Relaxed crystal structures

GeSiN2S (R-3m), relaxed in r2SCAN+rVV10:
{"group": "R-3m", "cell": {"a": 3.051, "c": 47.357}, "sites": [["Ge", "6c", 0, 0, 0.0971], ["Si", "6c", 0, 0, 0.2947], ["N", "6c", 0, 0, 0.2579], ["N", "6c", 0, 0, 0.3626], ["S", "6c", 0, 0, 0.4612]]}

GeSiN2S (Cc), relaxed in r2SCAN+rVV10:
{"group": "Cc", "cell": {"a": 10.446, "b": 5.634, "c": 4.977, "beta": 90.92}, "sites": [["Si", "4a", 0.18, 0.1468, 0.29], ["Ge", "4a", 0.8156, 0.1559, 0.2956], ["N", "4a", 0.2091, 0.1196, 0.6299], ["N", "4a", 0.7791, 0.1387, 0.6529], ["S", "4a", 0.0007, 0.2875, 0.1534]]}

GeSiN2S (P-1), relaxed in r2SCAN+rVV10:
{"group": "P-1", "cell": {"a": 7.415, "b": 5.988, "c": 14.234, "alpha": 78.27, "beta": 105.6, "gamma": 89.38}, "sites": [["Ge", "2i", 0.0332, 0.815, 0.1489], ["Ge", "2i", 0.0695, 0.3105, 0.154], ["Ge", "2i", 0.7923, 0.8969, 0.3472], ["Ge", "2i", 0.5527, 0.4064, 0.3361], ["Si", "2i", 0.6211, 0.7909, 0.1558], ["Si", "2i", 0.6311, 0.2941, 0.1578], ["Si", "2i", 0.7028, 0.8914, 0.9636], ["Si", "2i", 0.7113, 0.3876, 0.9684], ["N", "2i", 0.7856, 0.8228, 0.091], ["N", "2i", 0.8063, 0.3286, 0.099], ["N", "2i", 0.1302, 0.0783, 0.1005], ["N", "2i", 0.1302, 0.5912, 0.1011], ["N", "2i", 0.5876, 0.1594, 0.9342], ["N", "2i", 0.5847, 0.6572, 0.9303], ["N", "2i", 0.6382, 0.0101, 0.2214], ["N", "2i", 0.6339, 0.5097, 0.2239], ["S", "2i", 0.0598, 0.759, 0.3183], ["S", "2i", 0.2713, 0.2359, 0.3177], ["S", "2i", 0.8042, 0.1658, 0.4333], ["S", "2i", 0.6136, 0.6705, 0.4263]]}

GeSi2N4 (P21/m), relaxed in r2SCAN+rVV10:
{"group": "P2_1/m", "cell": {"a": 7.751, "b": 2.957, "c": 7.715, "beta": 119.7}, "sites": [["Ge", "2e", 0.1731, 0.25, 0.7686], ["Si", "2e", 0.2372, 0.25, 0.4068], ["Si", "2e", 0.5925, 0.25, 0.8204], ["N", "2e", 0.3376, 0.25, 0.0416], ["N", "2e", 0.9823, 0.25, 0.3038], ["N", "2e", 0.6982, 0.25, 0.6678], ["N", "2e", 0.3386, 0.25, 0.6626]]}

GeSiN2S (C2), relaxed in r2SCAN+rVV10:
{"group": "C2", "cell": {"a": 33.161, "b": 4.933, "c": 5.353, "beta": 90.36}, "sites": [["Si", "2a", 0, 0.4601, 0], ["Si", "2a", 0, 0.96, 0], ["N", "4c", 0.0247, 0.2098, 0.8299], ["N", "4c", 0.025, 0.7098, 0.1705], ["Si", "4c", 0.0695, 0.2438, 0.6715], ["Si", "4c", 0.0696, 0.7439, 0.3345], ["N", "4c", 0.0766, 0.5886, 0.6225], ["N", "4c", 0.0772, 0.0879, 0.3843], ["N", "4c", 0.1069, 0.6058, 0.1489], ["N", "4c", 0.1063, 0.1034, 0.8608], ["Ge", "4c", 0.1156, 0.2416, 0.175], ["Ge", "4c", 0.1158, 0.7395, 0.8355], ["S", "4c", 0.1782, 0.1319, 0.2659], ["S", "4c", 0.1771, 0.635, 0.709], ["Ge", "4c", 0.2111, 0.4026, 0.0008], ["S", "4c", 0.2498, 0.6568, 0.2521]]}

GeSiN2S (C2), relaxed in r2SCAN+rVV10:
{"group": "C2", "cell": {"a": 78.317, "b": 4.948, "c": 5.29, "beta": 90.15}, "sites": [["Si", "2a", 0, 0.46, 0], ["Si", "2a", 0, 0.96, 0], ["N", "4c", 0.0108, 0.2097, 0.8331], ["N", "4c", 0.0108, 0.7097, 0.1679], ["Si", "4c", 0.0297, 0.2503, 0.6733], ["Si", "4c", 0.0297, 0.7503, 0.329], ["N", "4c", 0.0323, 0.5932, 0.6194], ["N", "4c", 0.0323, 0.0932, 0.3832], ["N", "4c", 0.0461, 0.6181, 0.1427], ["N", "4c", 0.0461, 0.118, 0.8609], ["Ge", "4c", 0.0492, 0.2516, 0.1818], ["Ge", "4c", 0.0492, 0.7516, 0.8221], ["N", "4c", 0.0696, 0.2072, 0.3369], ["N", "4c", 0.0696, 0.7071, 0.6689], ["Si", "4c", 0.0803, 0.4565, 0.5043], ["Si", "4c", 0.0803, 0.9565, 0.5014], ["N", "4c", 0.0911, 0.2056, 0.6727], ["N", "4c", 0.091, 0.7056, 0.3329], ["Si", "4c", 0.11, 0.7402, 0.1737], ["Si", "4c", 0.11, 0.2401, 0.8351], ["N", "4c", 0.1129, 0.0844, 0.1254], ["N", "4c", 0.1131, 0.5838, 0.8838], ["N", "4c", 0.126, 0.1016, 0.6508], ["N", "4c", 0.1257, 0.5997, 0.36], ["Ge", "4c", 0.1297, 0.7382, 0.6766], ["Ge", "4c", 0.1297, 0.2365, 0.3347], ["S", "4c", 0.1562, 0.629, 0.7671], ["S", "4c", 0.1558, 0.1378, 0.2071], ["Ge", "4c", 0.1701, 0.9005, 0.4989], ["S", "4c", 0.1868, 0.1486, 0.7518], ["S", "4c", 0.1869, 0.6616, 0.243], ["Ge", "4c", 0.2026, 0.4042, 0.4976], ["S", "4c", 0.2182, 0.6688, 0.7489], ["S", "4c", 0.2183, 0.1393, 0.2484], ["Ge", "4c", 0.2339, 0.4045, -0.0005], ["S", "4c", 0.25, 0.6543, 0.2542]]}

GeSiN2S (Pca21), relaxed in r2SCAN+rVV10:
{"group": "Pca2_1", "cell": {"a": 5.109, "b": 11.296, "c": 5.232}, "sites": [["Si", "4a", 0.9243, 0.939, 0.244], ["N", "4a", 0.8708, 0.9594, 0.5802], ["N", "4a", 0.0809, 0.8052, 0.2263], ["Ge", "4a", 0.2411, 0.7221, 0.4809], ["S", "4a", 0.5079, 0.6178, 0.237]]}

GeSi2N4 (P-3m1), relaxed in r2SCAN+rVV10:
{"group": "P-3m1", "cell": {"a": 2.92, "c": 9.43}, "sites": [["Ge", "1a", 0, 0, 0], ["N", "2d", "1/3", "2/3", 0.1105], ["Si", "2d", "1/3", "2/3", 0.2949], ["N", "2d", "2/3", "1/3", 0.3465]]}

GeSiN2S (C2), relaxed in r2SCAN+rVV10:
{"group": "C2", "cell": {"a": 33.131, "b": 4.962, "c": 5.421, "beta": 89.97}, "sites": [["Si", "2a", 0, 0.4602, 0], ["Si", "2a", 0, 0.9601, 0], ["N", "4c", 0.0246, 0.21, 0.833], ["N", "4c", 0.0244, 0.7102, 0.168], ["Ge", "4c", 0.0731, 0.2407, 0.6759], ["Ge", "4c", 0.0727, 0.7404, 0.3266], ["N", "4c", 0.0818, 0.605, 0.6374], ["N", "4c", 0.0826, 0.1026, 0.3657], ["N", "4c", 0.109, 0.5725, 0.1197], ["N", "4c", 0.1093, 0.0717, 0.8817], ["Si", "4c", 0.1178, 0.2345, 0.1589], ["Si", "4c", 0.1178, 0.7321, 0.8438], ["S", "4c", 0.1775, 0.1486, 0.2693], ["S", "4c", 0.177, 0.6389, 0.7194], ["Ge", "4c", 0.2116, 0.4071, 0.003], ["S", "4c", 0.2501, 0.66, 0.2498]]}

GeSiN2S (P-1), relaxed in r2SCAN+rVV10:
{"group": "P-1", "cell": {"a": 17.082, "b": 4.937, "c": 5.335, "alpha": 89.86, "beta": 90.04, "gamma": 83.01}, "sites": [["Si", "2i", 0, 0.25, -0.0019], ["N", "2i", 0.0483, 0.9784, 0.8284], ["N", "2i", 0.0492, 0.4773, 0.1692], ["Si", "2i", 0.136, 0.9752, 0.6691], ["Si", "2i", 0.1365, 0.4745, 0.3313], ["N", "2i", 0.1503, 0.3134, 0.6199], ["N", "2i", 0.1509, 0.8124, 0.3813], ["N", "2i", 0.2097, 0.3053, 0.145], ["N", "2i", 0.2082, 0.805, 0.857], ["Ge", "2i", 0.2264, 0.9339, 0.1715], ["Ge", "2i", 0.2271, 0.4337, 0.8303], ["S", "2i", 0.349, 0.7752, 0.262], ["S", "2i", 0.3487, 0.293, 0.7089], ["Ge", "2i", 0.4132, 0.0261, 0.0005], ["S", "2i", 0.498, 0.2334, 0.2276]]}

GeSiN2S (P-1), relaxed in r2SCAN+rVV10:
{"group": "P-1", "cell": {"a": 40.414, "b": 4.931, "c": 5.292, "alpha": 89.94, "beta": 90.02, "gamma": 87.1}, "sites": [["Si", "2i", 0, 0.25, -0.0008], ["N", "2i", 0.021, 0.9902, 0.8327], ["N", "2i", 0.021, 0.4901, 0.1676], ["Si", "2i", 0.0576, 0.0165, 0.6724], ["Si", "2i", 0.0576, 0.5166, 0.3279], ["N", "2i", 0.0627, 0.3582, 0.6187], ["N", "2i", 0.0627, 0.8582, 0.3818], ["N", "2i", 0.0895, 0.3719, 0.1414], ["N", "2i", 0.0896, 0.8718, 0.8591], ["Ge", "2i", 0.0955, 0.002, 0.1802], ["Ge", "2i", 0.0955, 0.502, 0.8203], ["N", "2i", 0.1351, 0.9404, 0.3346], ["N", "2i", 0.1352, 0.4401, 0.6668], ["Si", "2i", 0.156, 0.181, 0.5015], ["Si", "2i", 0.156, 0.6809, 0.4986], ["N", "2i", 0.1769, 0.9212, 0.6693], ["N", "2i", 0.1766, 0.4217, 0.3294], ["Si", "2i", 0.2135, 0.442, 0.17], ["Si", "2i", 0.2136, 0.9414, 0.8307], ["N", "2i", 0.2194, 0.7843, 0.1214], ["N", "2i", 0.2196, 0.2835, 0.8798], ["N", "2i", 0.2447, 0.7907, 0.6461], ["N", "2i", 0.2442, 0.2902, 0.3556], ["Ge", "2i", 0.2518, 0.4231, 0.6725], ["Ge", "2i", 0.2521, 0.9231, 0.3293], ["S", "2i", 0.3033, 0.2936, 0.7629], ["S", "2i", 0.3032, 0.8141, 0.2078], ["Ge", "2i", 0.3303, 0.5595, 0.4988], ["S", "2i", 0.3663, 0.7837, 0.7305], ["S", "2i", 0.3671, 0.3187, 0.2652], ["Ge", "2i", 0.4026, 0.5399, 0.4981], ["S", "2i", 0.4334, 0.2783, 0.7606], ["S", "2i", 0.4335, 0.7774, 0.2382], ["Ge", "2i", 0.4641, 0.0151, 0.4999], ["S", "2i", 0.5, 0.7686, 0.7365]]}

GeSiN2S (P21/c), relaxed in r2SCAN+rVV10:
{"group": "P2_1/c", "cell": {"a": 13.748, "b": 7.177, "c": 5.841, "beta": 90.67}, "sites": [["Ge", "4e", 0.1587, 0.1574, 0.3549], ["Ge", "4e", 0.3069, 0.0174, 0.9925], ["Si", "4e", 0.3788, 0.0819, 0.4888], ["Si", "4e", 0.4507, 0.7483, 0.7404], ["N", "4e", 0.2825, 0.2319, 0.4528], ["N", "4e", 0.3709, 0.5612, 0.2325], ["N", "4e", 0.3875, 0.5425, 0.7367], ["N", "4e", 0.4825, 0.2234, 0.5069], ["S", "4e", 0.0782, 0.1137, 0.672], ["S", "4e", 0.1678, 0.5972, 0.6374]]}
